Relaxed structures from a DFT study of these cases:
- Al on In's site with added H near the interface of amorphous Al2O3 on bixbyite In2O3(001)
- Al on In's site near the interface of amorphous Al2O3 on bixbyite In2O3(001)

They can include metastable forms and reference structures, such as a clean host or a free molecule. Learned potentials proposed many of the starting structures, and made any amorphous part.

A periodic cell (Al45HIn47O138, charge +3), relaxed in r2SCAN:
231
Lattice="10.1571 0 0 0 10.1571 0 0 0 26.5713" pbc="T T T"
O 8.807 6.332 0.015
O 6.746 4.152 0.052
O 2.22 4.528 0.108
O 3.946 9.35 0.3
In 0.275 4.933 0.986
In 2.65 7.729 0.973
In 0.251 9.809 1.079
In 8.014 2.722 1.202
In 2.79 2.776 1.173
In 5.365 5.419 1.242
In 7.687 7.739 1.242
In 5.273 0.504 1.318
O 9.359 1.236 2.101
O 1.259 6.411 2.11
O 4.301 3.98 2.196
O 6.362 9.09 2.166
O 4.037 6.766 2.322
O 1.762 9.14 2.421
O 8.86 4.17 2.502
O 6.81 6.306 2.531
O 9.135 8.667 2.507
O 3.697 1.315 2.557
O 6.562 1.725 2.589
O 1.442 3.64 2.577
In 2.722 5.224 3.322
In 7.877 0.124 3.375
In 10.058 2.715 3.69
In 0.536 7.725 3.662
In 5.543 7.741 3.691
In 4.976 2.663 3.779
In 2.715 0.143 4.017
In 7.842 5.204 4.088
O 1.416 1.733 4.813
O 6.499 3.651 4.844
O 9.139 6.805 4.827
O 4.055 8.73 4.765
O 8.804 1.293 4.886
O 3.709 4.133 4.89
O 1.774 6.347 4.871
O 6.83 9.18 4.892
O 6.346 6.426 5.244
O 1.299 9.114 5.223
O 4.158 1.342 5.3
O 9.247 3.997 5.304
In 0.203 0.599 6.233
In 2.734 2.725 6.25
In 2.757 7.761 6.228
In 7.806 2.655 6.297
In 5.259 4.889 6.265
In 0.185 5.568 6.254
In 7.709 7.746 6.273
H 0.005 8.444 6.324
In 5.313 10.007 6.26
O 9.515 8.882 6.909
O 1.272 4.021 7.226
O 4.176 6.466 7.214
O 6.427 1.333 7.297
O 3.732 9.229 7.542
O 1.727 1.299 7.575
O 6.837 4.113 7.562
O 8.738 6.367 7.569
O 1.365 6.825 7.634
O 4.05 3.688 7.675
O 9.015 1.436 7.777
O 6.646 8.956 7.755
In 2.704 5.257 8.473
Al 7.628 0.298 8.554
In 0.478 2.677 8.793
In 5.584 2.72 8.81
In 9.958 7.766 8.821
In 4.915 7.854 8.782
In 2.697 0.183 9.113
In 7.773 5.252 9.113
O 8.659 9.341 9.669
O 9.114 3.675 9.841
O 6.424 6.834 9.801
O 6.844 1.237 9.889
O 4.026 1.76 9.926
O 1.316 8.786 9.871
O 1.703 4.143 9.988
O 3.648 6.426 9.963
O 1.273 1.383 10.339
O 6.37 4.074 10.31
O 9.179 6.468 10.343
O 4.08 9.179 10.316
In 7.688 7.852 11.225
In 0.086 10.044 11.245
In 5.172 0.563 11.342
In 7.796 2.727 11.28
In 0.145 4.905 11.323
In 5.245 5.633 11.3
In 2.67 7.852 11.315
In 2.674 2.714 11.365
O 4.126 4.071 12.177
O 6.274 9.166 12.199
O 1.229 6.468 12.33
O 9.179 1.403 12.354
O 9.071 8.803 12.531
O 6.407 1.843 12.593
O 8.755 4.147 12.631
O 6.802 6.407 12.575
O 1.647 9.242 12.635
O 4.017 6.913 12.684
O 3.609 1.343 12.84
O 1.361 3.686 12.773
In 7.663 0.17 13.411
In 2.724 5.317 13.409
In 4.919 2.79 13.84
In 0.367 7.796 13.764
In 9.981 2.767 13.938
In 5.495 7.79 13.925
In 7.874 5.355 14.143
In 2.522 0.108 14.273
O 3.909 4.374 14.84
O 8.914 7.037 14.857
O 6.964 9.004 14.852
O 6.707 3.614 15.038
O 4.132 9.106 14.986
O 1.047 1.456 15.102
O 8.663 1.163 15.178
O 5.787 1.297 15.164
O 6.134 6.213 15.245
O 2.094 6.317 15.249
O 9.337 4.207 15.357
O 1.073 8.944 15.426
Al 7.241 2.05 15.766
Al 7.957 8.1 15.928
Al 4.745 0.222 16.055
Al 10.105 0.207 16.099
Al 5.954 4.762 16.188
O 3.326 1.241 16.301
Al 3.063 5 16.3
O 1.617 3.93 16.448
Al 1.667 7.376 16.646
Al 0.056 4.814 16.748
Al 1.879 2.138 16.755
O 9.086 9.087 16.916
O 4.61 4.128 17.159
O 0.129 6.544 17.242
O 7.408 4.898 17.348
O 6.997 7.653 17.344
O 0.577 1.122 17.545
O 7.299 2.115 17.536
O 5.597 9.997 17.521
O 2.984 6.263 17.605
O 1.395 8.576 17.994
Al 9.796 8.122 18.326
Al 7.972 3.536 18.394
O 9.748 3.986 18.364
Al 7.401 6.318 18.367
O 2.386 2.815 18.53
Al 5.822 8.445 18.472
Al 4.109 3.234 18.576
Al 6.516 0.872 18.679
O 4.144 8.222 18.973
Al 0.693 0.711 19.274
Al 3.746 6.416 19.286
O 5.906 6.512 19.256
Al 2.527 8.753 19.302
O 4.992 1.859 19.39
Al 1.041 3.587 19.449
O 8.707 6.937 19.436
O 6.793 9.432 19.568
O 9.699 9.51 19.627
O 6.878 3.964 19.707
O 4.152 4.583 19.709
O 2.392 0.281 19.784
O 7.685 1.464 20.014
O 0.245 2.177 20.223
O 2.147 7.257 20.154
O 1.746 4.703 20.639
Al 5.832 5.283 20.6
Al 8.19 9.86 20.637
Al 3.882 1.009 20.747
Al 6.438 2.557 20.851
O 4.319 6.32 21.22
Al 8.408 6.783 21.227
O 3.043 2.419 21.547
Al 3.548 4.226 21.467
Al 1.466 6.288 21.457
Al 9.241 2.281 21.607
O 5.516 1.185 21.7
O 5.369 3.905 21.783
O 7.11 5.746 21.812
O 7.845 8.39 21.797
O 3.688 9.475 21.78
O 9.083 0.549 22.05
O 7.73 3.016 22.026
O 9.896 6.129 21.973
Al 3.909 7.719 22.171
O 0.108 3.367 22.653
O 2.279 7.284 22.769
Al 1.824 2.794 22.891
O 1.432 0.914 22.981
Al 6.782 4.153 23.034
O 2.717 4.489 23.044
Al 2.895 10.138 23.195
Al 6.965 8.308 23.343
Al 10.092 0.048 23.398
Al 5.701 1.13 23.423
Al 9.778 4.96 23.39
O 5.213 7.791 23.482
O 0.021 8.536 23.966
O 6.881 10.004 24.02
O 4.104 0.862 24.136
O 6.245 2.651 24.103
O 8.167 4.726 24.139
O 5.495 5.169 24.338
O 0.767 5.788 24.524
O 7.817 7.293 24.498
Al 1.671 7.619 24.485
O 2.524 9.227 24.62
O 1.736 2.982 24.677
O 9.479 1.021 24.821
Al 2.382 4.775 24.878
Al 4.841 6.795 24.919
O 4.574 4.37 25.229
O 3.133 6.652 25.292
Al 7.894 0.395 25.391
Al 9.364 7.766 25.411
Al 7.45 5.678 25.49
Al 0.514 2.152 25.592
Al 3.254 0.368 25.733
Al 5.693 2.89 25.746
O 6.009 6.757 26.295
O 0.862 8.017 26.305
O 8.545 9.173 26.346
O 6.889 1.421 26.408
O 4.313 1.916 26.471
O 1.643 1.065 26.551
O 9.693 3.222 26.551

A periodic cell (Al45HIn47O138, charge +3), relaxed in r2SCAN:
231
Lattice="10.1571 0 0 0 10.1571 0 0 0 26.5713" pbc="T T T"
O 1.589 1.075 -0.001
O 9.611 3.149 0.025
O 6.57 3.987 0.155
O 1.98 4.557 0.214
O 3.882 9.417 0.343
In 2.665 7.715 0.874
In 0.086 4.956 0.966
In 7.89 2.663 1.148
In 2.712 2.794 1.144
In 5.282 5.381 1.129
In 7.578 7.72 1.107
In 0.211 9.793 1.059
In 5.286 0.535 1.242
O 1.165 6.393 2.116
O 9.317 1.2 2.176
O 4.197 4.006 2.214
O 6.309 9.073 2.155
O 3.977 6.762 2.286
O 1.708 9.114 2.421
O 3.665 1.315 2.539
O 8.78 4.126 2.492
O 6.74 6.297 2.486
O 9.047 8.624 2.474
O 6.515 1.702 2.67
O 1.411 3.571 2.658
In 2.639 5.218 3.231
In 7.822 0.087 3.325
In 9.995 2.669 3.644
In 0.466 7.714 3.595
In 5.476 7.72 3.592
In 4.894 2.663 3.712
In 2.663 0.121 3.927
In 7.777 5.226 3.992
O 4.008 8.724 4.742
O 1.341 1.649 4.815
O 6.408 3.683 4.807
O 9.086 6.809 4.816
O 3.628 4.139 4.884
O 1.73 6.317 4.854
O 6.777 9.206 4.897
O 8.744 1.226 4.996
O 6.298 6.451 5.217
O 1.229 9.04 5.22
O 4.11 1.354 5.319
O 9.182 3.995 5.27
In 7.71 2.688 6.146
In 2.697 7.741 6.149
In 0.182 0.407 6.161
In 2.641 2.716 6.152
In 5.179 4.919 6.162
In 0.153 5.566 6.152
In 7.707 7.778 6.18
In 5.21 9.965 6.19
O 1.242 4.047 7.203
O 4.125 6.46 7.199
O 6.43 1.278 7.333
O 9.04 9.297 7.34
O 6.786 4.107 7.525
O 8.712 6.401 7.526
O 3.636 9.211 7.531
O 1.589 1.274 7.57
O 3.963 3.678 7.631
O 1.343 6.819 7.601
O 6.476 8.846 7.714
O 8.863 1.729 7.993
Al 7.641 0.089 8.193
In 2.684 5.282 8.407
H 8.451 2.354 8.617
In 5.496 2.763 8.683
In 9.967 7.755 8.658
In 0.602 2.756 8.8
In 4.856 7.829 8.753
In 2.648 0.169 9.066
In 7.739 5.275 9.056
O 9.109 3.688 9.826
O 6.385 6.803 9.833
O 4.149 1.699 9.905
O 1.12 8.853 9.858
O 7.163 0.691 9.952
O 1.727 4.191 9.99
O 3.603 6.423 9.953
O 8.233 9.763 9.962
O 6.38 3.963 10.247
O 9.151 6.556 10.278
O 3.979 9.153 10.306
O 1.346 1.42 10.356
In 0.144 4.96 11.306
In 5.215 5.615 11.286
In 2.617 7.826 11.309
In 7.641 7.783 11.33
In 5.067 0.453 11.43
In 2.723 2.739 11.365
In 7.82 2.792 11.36
In 0.153 10.125 11.365
O 4.162 4.056 12.168
O 6.218 9.104 12.258
O 9.18 1.451 12.386
O 1.2 6.49 12.35
O 6.388 1.802 12.505
O 9.065 8.821 12.511
O 8.773 4.209 12.629
O 6.769 6.331 12.602
O 1.689 9.259 12.608
O 1.361 3.719 12.724
O 3.998 6.887 12.674
O 3.603 1.34 12.835
In 7.633 0.158 13.438
In 2.71 5.321 13.438
In 0.366 7.825 13.801
In 4.936 2.771 13.861
In 10.025 2.815 13.962
In 5.451 7.734 13.998
In 7.866 5.349 14.198
In 2.511 0.136 14.319
O 3.808 4.245 14.808
O 8.915 7.035 14.852
O 6.976 8.95 14.851
O 4.134 9.102 14.973
O 5.834 1.242 15.102
O 1.071 1.554 15.114
O 6.721 3.583 15.054
O 8.673 1.158 15.161
O 6.074 6.125 15.265
O 2.198 6.349 15.284
O 0.987 9.114 15.294
O 9.346 4.22 15.359
Al 7.255 2.02 15.78
Al 8.013 8.122 15.95
Al 4.776 0.199 16.05
Al 10.108 0.255 16.095
O 3.353 1.23 16.251
Al 6.056 4.721 16.293
Al 3.125 4.914 16.321
O 1.621 3.933 16.448
Al 1.918 2.149 16.776
Al 0.05 4.765 16.795
Al 1.77 7.176 16.81
O 9.126 9.107 16.923
O 4.657 4.06 17.141
O 0.16 6.495 17.241
O 7.061 7.604 17.323
O 7.511 4.862 17.384
O 0.621 1.122 17.548
O 7.314 2.099 17.527
O 5.661 9.969 17.486
O 3.035 6.141 17.661
O 1.469 8.539 17.93
Al 9.85 8.162 18.335
O 9.798 3.951 18.399
Al 7.505 6.306 18.395
O 2.436 2.832 18.517
Al 8.033 3.455 18.467
Al 5.889 8.406 18.466
Al 4.167 3.223 18.622
Al 6.524 0.86 18.695
O 4.193 8.191 18.895
O 5.985 6.503 19.232
Al 0.746 0.735 19.296
Al 3.805 6.403 19.345
Al 2.598 8.763 19.267
O 5.001 1.801 19.363
O 8.804 6.984 19.419
Al 1.121 3.599 19.503
O 6.845 9.425 19.547
O 9.759 9.53 19.612
O 6.904 3.929 19.706
O 4.233 4.577 19.729
O 2.443 0.281 19.752
O 7.715 1.479 19.981
O 2.196 7.269 20.097
O 0.3 2.189 20.232
Al 5.925 5.292 20.613
Al 8.233 9.88 20.646
O 1.85 4.734 20.65
Al 3.956 1.004 20.774
Al 6.529 2.574 20.924
O 4.403 6.369 21.189
Al 8.521 6.84 21.235
Al 1.564 6.334 21.439
O 3.113 2.424 21.537
Al 3.654 4.209 21.522
O 5.585 1.214 21.724
Al 9.363 2.301 21.68
O 7.281 5.728 21.693
O 5.47 3.934 21.798
O 7.869 8.421 21.783
O 3.749 9.494 21.763
O 10.017 6.182 21.948
O 9.162 0.556 22.027
O 7.823 2.995 22.081
Al 4.022 7.739 22.216
O 0.261 3.408 22.61
O 2.379 7.303 22.739
O 1.482 0.942 22.962
Al 1.939 2.803 22.957
Al 6.933 4.229 23.082
O 2.86 4.45 23.114
Al 2.936 10.147 23.185
Al 6.944 8.317 23.341
Al 10.155 0.046 23.396
Al 9.967 4.997 23.367
Al 5.728 1.182 23.475
O 5.227 7.759 23.523
O 0.129 8.538 23.929
O 6.894 10.025 23.998
O 4.101 0.917 24.116
O 8.441 4.695 24.129
O 6.189 2.718 24.169
O 6.115 5.383 24.161
O 7.962 7.387 24.415
O 0.898 5.849 24.504
Al 1.762 7.634 24.458
O 2.534 9.279 24.614
O 1.731 3.002 24.734
O 9.488 1.01 24.789
Al 4.874 6.394 24.888
Al 2.449 4.789 25.037
Al 7.509 5.804 25.225
O 3.16 6.773 25.344
Al 7.919 0.335 25.387
Al 9.463 7.769 25.378
Al 0.47 2.165 25.604
Al 5.352 3.221 25.628
O 4.242 4.609 25.611
Al 3.235 0.409 25.734
O 6.072 6.76 26.277
O 0.887 8.046 26.312
O 8.62 9.129 26.32
O 4.252 1.95 26.439
O 8.81 6.325 26.512
O 6.955 1.147 26.555

A periodic cell (Al45HIn47O138, charge +3), relaxed in r2SCAN:
231
Lattice="10.1571 0 0 0 10.1571 0 0 0 26.5713" pbc="T T T"
O 6.507 4.032 0.129
O 1.973 4.565 0.259
O 3.886 9.485 0.359
In 2.682 7.777 0.895
In 0.077 4.996 1.001
In 0.208 9.843 1.029
In 7.885 2.705 1.09
In 7.579 7.77 1.119
In 5.296 0.588 1.242
In 2.703 2.807 1.179
In 5.319 5.441 1.19
O 9.316 1.242 2.108
O 1.181 6.442 2.122
O 4.199 4.055 2.209
O 6.306 9.115 2.198
O 3.99 6.812 2.32
O 1.703 9.179 2.416
O 8.759 4.145 2.467
O 6.761 6.344 2.52
O 9.046 8.671 2.486
O 3.668 1.361 2.552
O 6.515 1.754 2.645
O 1.403 3.615 2.679
In 2.644 5.258 3.242
In 7.824 0.137 3.311
In 9.982 2.678 3.622
In 0.484 7.776 3.597
In 5.482 7.753 3.632
In 4.916 2.718 3.712
In 2.638 0.181 3.939
In 7.788 5.225 4.004
O 4.006 8.78 4.747
O 1.334 1.698 4.827
O 6.441 3.689 4.838
O 9.123 6.814 4.786
O 8.74 1.256 4.899
O 3.648 4.185 4.889
O 1.746 6.368 4.853
O 6.779 9.241 4.987
O 9.205 4.026 5.244
O 6.326 6.484 5.249
O 1.23 9.103 5.249
O 4.113 1.418 5.299
In 0.184 5.574 6.139
In 7.806 7.792 6.136
In 0.159 0.498 6.21
In 7.797 2.699 6.194
In 2.647 2.752 6.16
In 5.208 4.928 6.184
In 2.703 7.779 6.152
In 5.193 10.05 6.154
O 1.23 4.046 7.199
O 4.114 6.463 7.206
O 9.075 9.218 7.322
O 6.463 1.203 7.351
O 6.79 4.091 7.529
O 8.718 6.388 7.521
O 3.746 9.23 7.539
O 1.702 1.292 7.574
O 3.994 3.678 7.636
O 1.373 6.818 7.601
O 9.041 1.657 7.702
O 6.652 8.803 8.008
Al 7.873 0.271 8.195
In 2.665 5.229 8.41
H 7.035 8.144 8.618
In 5.527 2.737 8.683
In 10.001 7.733 8.667
In 0.48 2.699 8.756
In 4.737 7.78 8.805
In 2.67 0.189 9.078
In 7.764 5.228 9.056
O 6.402 6.829 9.79
O 4.183 1.67 9.91
O 9.118 3.709 9.856
O 1.156 8.826 9.87
O 8.414 9.88 9.949
O 7.351 0.813 9.962
O 1.707 4.13 9.965
O 3.582 6.367 9.974
O 6.376 3.961 10.248
O 1.326 1.397 10.348
O 9.147 6.555 10.275
O 3.954 9.133 10.333
In 2.706 2.712 11.345
In 7.836 2.737 11.325
In 0.14 4.909 11.3
In 5.215 5.57 11.28
In 2.593 7.8 11.331
In 7.672 7.733 11.375
In 0.161 10.11 11.379
In 5.06 0.438 11.456
O 4.15 4.016 12.159
O 6.247 9.086 12.225
O 1.189 6.45 12.332
O 9.185 1.419 12.418
O 6.388 1.78 12.511
O 9.079 8.794 12.529
O 8.758 4.169 12.62
O 6.754 6.289 12.585
O 1.351 3.674 12.722
O 3.999 6.859 12.663
O 1.669 9.216 12.655
O 3.592 1.301 12.834
In 2.704 5.278 13.412
In 7.635 0.137 13.452
In 0.371 7.765 13.818
In 4.921 2.731 13.879
In 10.023 2.764 13.965
In 5.454 7.695 13.993
In 7.852 5.294 14.184
In 2.531 0.071 14.337
O 3.777 4.21 14.795
O 8.883 7.004 14.818
O 6.97 8.913 14.849
O 4.146 9.043 14.982
O 5.834 1.188 15.117
O 1.054 1.438 15.09
O 6.696 3.545 15.069
O 8.669 1.112 15.186
O 6.075 6.093 15.243
O 2.156 6.311 15.239
O 9.318 4.174 15.337
O 1.062 8.953 15.406
Al 7.248 1.983 15.79
Al 7.999 8.076 15.96
Al 4.788 0.132 16.075
Al 10.12 0.185 16.111
O 3.357 1.181 16.216
Al 6.044 4.711 16.295
Al 3.06 4.897 16.297
O 1.581 3.868 16.39
Al 1.921 2.098 16.748
Al 1.683 7.242 16.716
Al 0.032 4.75 16.752
O 9.123 9.066 16.927
O 4.624 4.066 17.107
O 0.095 6.489 17.169
O 7.055 7.567 17.338
O 7.486 4.846 17.391
O 0.636 1.077 17.537
O 7.28 2.059 17.539
O 5.6 9.889 17.549
O 2.856 6.09 17.646
O 1.457 8.49 18.002
O 9.77 3.917 18.338
Al 7.593 6.297 18.407
Al 9.856 8.147 18.375
O 2.449 2.793 18.459
Al 8.006 3.43 18.452
Al 4.174 3.201 18.579
Al 5.863 8.288 18.569
Al 6.501 0.809 18.714
O 4.142 8.007 18.945
Al 0.756 0.711 19.29
Al 2.594 8.716 19.34
O 4.999 1.798 19.363
Al 1.105 3.585 19.393
Al 3.427 6.25 19.398
O 6.196 6.584 19.383
O 8.901 6.95 19.442
O 6.819 9.403 19.589
O 9.742 9.539 19.61
O 6.92 3.92 19.719
O 4.288 4.573 19.659
O 2.457 0.267 19.754
O 7.714 1.465 19.999
O 0.309 2.191 20.192
O 1.895 4.833 20.342
O 2.113 7.304 20.267
Al 5.946 5.321 20.607
Al 8.233 9.847 20.657
Al 3.942 1.014 20.774
Al 6.505 2.575 20.919
O 4.306 6.289 21.204
Al 8.573 6.793 21.255
Al 3.683 4.245 21.433
O 3.11 2.475 21.52
Al 9.3 2.285 21.602
Al 1.665 6.181 21.631
O 5.556 1.227 21.724
O 7.312 5.691 21.739
O 5.453 3.952 21.794
O 7.905 8.383 21.793
O 3.747 9.508 21.77
O 9.166 0.55 22.017
O 10.059 6.129 22.003
O 7.781 2.966 22.096
Al 4.004 7.737 22.193
O 0.181 3.402 22.542
Al 1.861 2.86 22.846
O 2.554 4.678 22.78
O 2.405 7.365 22.842
O 1.493 0.98 22.955
Al 6.945 4.247 23.079
Al 2.939 0.006 23.199
Al 6.954 8.304 23.334
Al 0.006 0.079 23.393
Al 9.96 4.974 23.404
Al 5.739 1.193 23.47
O 5.229 7.748 23.493
O 0.121 8.577 23.954
O 6.905 10.027 23.982
O 4.117 0.933 24.121
O 6.185 2.731 24.166
O 8.439 4.678 24.172
O 6.124 5.393 24.177
O 7.957 7.385 24.435
Al 1.76 7.714 24.511
O 1.703 3.137 24.634
O 0.854 5.894 24.573
O 2.509 9.355 24.659
O 9.498 1.05 24.789
Al 4.847 6.398 24.874
Al 2.357 4.878 25.115
Al 7.501 5.804 25.247
Al 7.927 0.355 25.369
O 4.144 4.62 25.392
O 3.145 6.834 25.428
Al 9.458 7.777 25.384
Al 0.482 2.243 25.56
Al 5.295 3.284 25.571
Al 3.248 0.476 25.739
O 6.036 6.776 26.29
O 0.875 8.095 26.34
O 8.61 9.149 26.316
O 4.245 2.014 26.437
O 1.604 1.17 26.54
O 6.962 1.16 26.545
O 8.791 6.35 26.546
O 9.616 3.217 26.562

A periodic cell (Al45HIn47O138, charge +3), relaxed in r2SCAN:
231
Lattice="10.1571 0 0 0 10.1571 0 0 0 26.5713" pbc="T T T"
O 1.586 1.074 -0.001
O 9.605 3.159 0.011
O 6.567 3.989 0.143
O 1.977 4.555 0.221
O 3.869 9.416 0.351
In 2.656 7.708 0.877
In 0.081 4.956 0.968
In 0.203 9.783 1.045
In 7.886 2.661 1.128
In 5.271 5.372 1.121
In 7.574 7.712 1.107
In 5.275 0.533 1.248
In 2.706 2.789 1.153
O 9.311 1.194 2.129
O 1.161 6.391 2.124
O 4.196 4 2.223
O 6.302 9.068 2.153
O 3.972 6.753 2.284
O 1.696 9.112 2.42
O 8.772 4.117 2.481
O 6.736 6.28 2.484
O 9.04 8.617 2.47
O 3.661 1.311 2.573
O 6.504 1.706 2.654
O 1.404 3.564 2.663
In 2.634 5.211 3.237
In 7.819 0.089 3.307
In 9.98 2.646 3.625
In 0.461 7.721 3.602
In 5.48 7.699 3.579
In 4.909 2.669 3.722
In 2.622 0.123 3.934
In 7.775 5.209 3.992
O 3.988 8.707 4.718
O 1.334 1.653 4.827
O 9.095 6.794 4.81
O 8.72 1.239 4.918
O 6.425 3.67 4.854
O 3.631 4.132 4.898
O 1.735 6.321 4.856
O 6.795 9.17 4.89
O 9.202 4.001 5.245
O 6.31 6.459 5.226
O 1.214 9.066 5.241
O 4.158 1.367 5.374
In 0.165 5.55 6.146
In 5.199 9.833 6.148
In 0.122 0.451 6.197
In 2.609 2.723 6.168
In 7.8 2.731 6.221
In 5.186 4.935 6.175
In 2.68 7.739 6.16
In 7.753 7.759 6.19
H 5.345 1.885 6.523
O 6.051 1.568 7.148
O 1.192 4.013 7.215
O 4.146 6.484 7.21
O 9.155 9.123 7.367
O 8.738 6.352 7.531
O 3.653 9.194 7.536
O 1.612 1.276 7.581
O 3.943 3.708 7.64
O 6.766 4.158 7.568
O 1.376 6.775 7.605
O 8.858 1.54 7.715
O 6.552 9.016 7.706
Al 7.917 0.023 8.238
In 2.668 5.255 8.433
In 10.027 7.67 8.7
In 0.432 2.684 8.756
In 5.455 2.903 8.8
In 4.878 7.85 8.762
In 2.649 0.181 9.067
In 7.756 5.277 9.078
O 6.406 6.851 9.827
O 7.229 0.726 9.886
O 4.144 1.717 9.929
O 9.101 3.698 9.853
O 1.152 8.825 9.882
O 1.688 4.147 9.971
O 3.617 6.417 9.957
O 8.307 9.8 10.008
O 1.306 1.405 10.342
O 6.391 4.026 10.318
O 9.154 6.543 10.308
O 3.985 9.165 10.304
In 2.687 2.736 11.349
In 7.846 2.76 11.334
In 0.147 4.928 11.314
In 5.213 5.642 11.307
In 2.623 7.823 11.309
In 5.056 0.458 11.444
In 7.659 7.783 11.354
In 0.177 10.11 11.396
O 4.14 4.059 12.155
O 1.205 6.476 12.34
O 6.232 9.116 12.251
O 9.187 1.434 12.405
O 6.392 1.803 12.485
O 9.084 8.806 12.534
O 8.766 4.189 12.64
O 6.769 6.341 12.614
O 1.705 9.242 12.635
O 1.357 3.702 12.74
O 4 6.898 12.685
O 3.592 1.345 12.837
In 7.64 0.16 13.442
In 2.706 5.312 13.429
In 4.934 2.782 13.843
In 0.392 7.793 13.824
In 10.015 2.806 13.976
In 5.454 7.736 14.009
In 7.868 5.34 14.201
In 2.514 0.134 14.332
O 3.821 4.267 14.807
O 8.915 7.028 14.856
O 6.979 8.95 14.851
O 4.138 9.101 14.984
O 5.831 1.245 15.089
O 1.065 1.535 15.121
O 6.714 3.583 15.053
O 8.67 1.154 15.172
O 6.079 6.128 15.268
O 2.158 6.355 15.26
O 1.01 9.083 15.332
O 9.343 4.215 15.372
Al 7.25 2.02 15.78
Al 4.778 0.208 16.05
Al 8.011 8.117 15.951
Al 10.112 0.244 16.106
O 3.353 1.236 16.254
Al 6.045 4.721 16.291
Al 3.118 4.924 16.317
O 1.622 3.933 16.445
Al 1.914 2.149 16.783
Al 0.053 4.773 16.798
Al 1.757 7.215 16.783
O 9.122 9.102 16.926
O 4.646 4.064 17.142
O 0.161 6.504 17.243
O 7.052 7.609 17.324
O 7.5 4.865 17.383
O 7.307 2.104 17.528
O 5.662 9.978 17.485
O 0.617 1.121 17.554
O 3.036 6.171 17.633
O 1.458 8.548 17.944
Al 9.845 8.156 18.342
O 9.794 3.956 18.399
Al 7.49 6.307 18.394
O 2.428 2.833 18.519
Al 8.026 3.463 18.463
Al 5.883 8.416 18.463
Al 4.159 3.225 18.622
Al 6.52 0.866 18.699
O 4.188 8.204 18.897
O 5.966 6.502 19.225
Al 0.737 0.731 19.302
Al 3.808 6.411 19.331
Al 2.591 8.765 19.274
O 4.995 1.804 19.366
O 8.792 6.981 19.419
Al 1.112 3.596 19.506
O 6.836 9.428 19.549
O 9.749 9.527 19.617
O 6.896 3.931 19.704
O 4.219 4.582 19.725
O 2.435 0.283 19.76
O 7.708 1.479 19.984
O 2.195 7.263 20.095
O 0.29 2.188 20.233
Al 5.914 5.294 20.613
Al 8.224 9.879 20.649
O 1.839 4.729 20.654
Al 3.948 1.005 20.777
Al 6.519 2.575 20.922
O 4.398 6.371 21.188
Al 8.513 6.837 21.235
Al 1.558 6.332 21.437
O 3.105 2.425 21.539
Al 3.642 4.211 21.52
O 5.576 1.213 21.725
Al 9.353 2.3 21.681
O 7.271 5.728 21.691
O 5.459 3.934 21.794
O 7.861 8.419 21.783
O 3.742 9.494 21.766
O 10.009 6.18 21.947
O 9.154 0.555 22.03
O 7.813 2.996 22.079
Al 4.015 7.737 22.215
O 0.252 3.405 22.613
O 2.371 7.301 22.739
O 1.476 0.941 22.966
Al 1.931 2.803 22.958
Al 6.923 4.228 23.08
O 2.853 4.451 23.115
Al 2.93 10.145 23.189
Al 6.936 8.312 23.34
Al 10.148 0.044 23.398
Al 9.958 4.995 23.367
Al 5.721 1.177 23.475
O 5.218 7.758 23.525
O 0.121 8.535 23.929
O 6.888 10.021 23.994
O 4.095 0.913 24.122
O 8.43 4.692 24.126
O 6.178 2.716 24.165
O 6.104 5.381 24.159
O 7.953 7.379 24.412
O 0.888 5.848 24.506
Al 1.755 7.63 24.458
O 2.527 9.275 24.617
O 1.728 3.001 24.736
O 9.482 1.005 24.794
Al 4.867 6.395 24.886
Al 2.442 4.787 25.041
Al 7.498 5.795 25.226
O 3.152 6.769 25.345
Al 7.91 0.328 25.386
Al 9.454 7.76 25.374
Al 0.465 2.164 25.604
Al 5.343 3.215 25.626
O 4.235 4.605 25.615
Al 3.226 0.406 25.738
O 6.063 6.757 26.277
O 0.878 8.04 26.313
O 8.608 9.12 26.315
O 4.243 1.947 26.449
O 6.939 1.143 26.547
O 8.802 6.319 26.51
